Relaxed surfaces of K6O (I4/mmm)

Miller indices refer to the conventional cell with roughly a = 5.4 Å, c = 26.4 Å. A slab's termination, or an adsorbate's site, needn't be the most stable one. Unless it was free, the lattice is the bulk crystal's, which may come from another functional.

A (001) slab (6 K and 1 O atoms), relaxed in r2SCAN with the first atom held:
7
Lattice="5.4229 0 0 0 5.4229 0 0 0 25.9092" pbc="T T F"
K 0 0 12.89
K 0 0 7.777
O 0 0 10.306
K 2.711 0 10.375
K 0 2.711 10.375
K 2.711 2.711 15.516
K 0 0 18.272

A (001) slab (6 K and 1 O atoms), relaxed in r2SCAN:
7
Lattice="5.4229 0 0 0 5.4229 0 0 0 25.8638" pbc="T T F"
K 0 0 7.767
K 2.711 2.711 10.382
K 2.711 0 12.932
K 0 2.711 12.932
O 2.711 2.711 12.932
K 2.711 2.711 15.482
K 0 0 18.097

A (103) slab (18 K and 3 O atoms), relaxed in r2SCAN with the first 7 atoms held:
21
Lattice="5.4229 0 0 -2.7115 15.2896 0 0 0 28.3987" pbc="T T F"
K 2.711 13.847 12.372
K 2.711 10.241 13.308
K 0 6.6 14.223
K 0 12.405 14.668
O 2.711 12.405 14.668
K 2.711 2.92 15.113
K 2.711 14.568 16.027
K 0 1.887 8.17
K 2.711 13.42 8.661
K 0 9.669 9.699
O 0 0.22 10.116
K 2.711 0.172 10.252
K 2.711 5.75 10.325
K 0 2.227 11.74
K 2.711 10.937 16.976
K 2.711 6.915 18.168
K 0 3.096 18.882
K 0 9.191 18.857
O 2.711 9.268 18.909
K 0 14.514 19.851
K 2.711 10.623 20.924

A (105) slab (24 K and 4 O atoms), relaxed in r2SCAN with the first 9 atoms held:
28
Lattice="5.4229 0 0 -2.7115 18.7458 0 0 0 30.5215" pbc="T T F"
O 0 13.96 13.379
K 2.711 13.96 13.379
K 0 0.733 15.232
K 0 15.724 15.226
K 2.711 4.519 15.27
K 0 8.273 15.276
K 0 11.999 15.251
O 0 10.038 17.124
K 2.711 10.038 17.124
K 0 16.898 7.668
K 2.711 12.969 7.929
O 0 17.9 9.888
K 2.711 18.026 9.886
K 2.711 1.189 11.288
K 2.711 8.619 11.361
K 0 12.209 11.545
K 0 15.905 11.474
K 0 4.894 11.601
K 0 4.482 18.712
K 0 11.875 18.899
K 0 8.179 19.063
K 2.711 15.594 19.097
K 2.711 0.735 19.236
K 2.711 6.065 20.694
O 0 5.987 20.81
K 0 3.866 22.251
K 2.711 11.495 22.481
K 0 7.623 22.761

A (110) slab (24 K and 4 O atoms), relaxed in r2SCAN:
28
Lattice="7.6692 0 0 -3.8346 12.9462 0 0 0 30.8983" pbc="T T F"
K 2.286 0 8.306
K -0.434 2.291 9.22
K 3.4 10.656 9.22
K 3.494 5.057 9.686
K -0.34 7.889 9.686
O 0.283 0 9.819
K 5.811 0 11.534
K 1.88 0 11.835
K 0.066 5.107 13.416
K 3.901 7.84 13.416
K 3.97 2.554 13.541
K 0.135 10.392 13.541
O 4.015 0 13.556
K 6.04 0 15.319
K 2.206 0 15.58
O 0.18 0 17.343
K 0.135 2.554 17.358
K 3.97 10.392 17.358
K 3.901 5.107 17.482
K 0.066 7.84 17.482
K 5.715 0 19.063
K 1.976 0 19.365
O 4.118 0 21.079
K -0.34 5.057 21.213
K 3.494 7.889 21.213
K 3.4 2.291 21.678
K -0.434 10.656 21.678
K 6.12 0 22.592
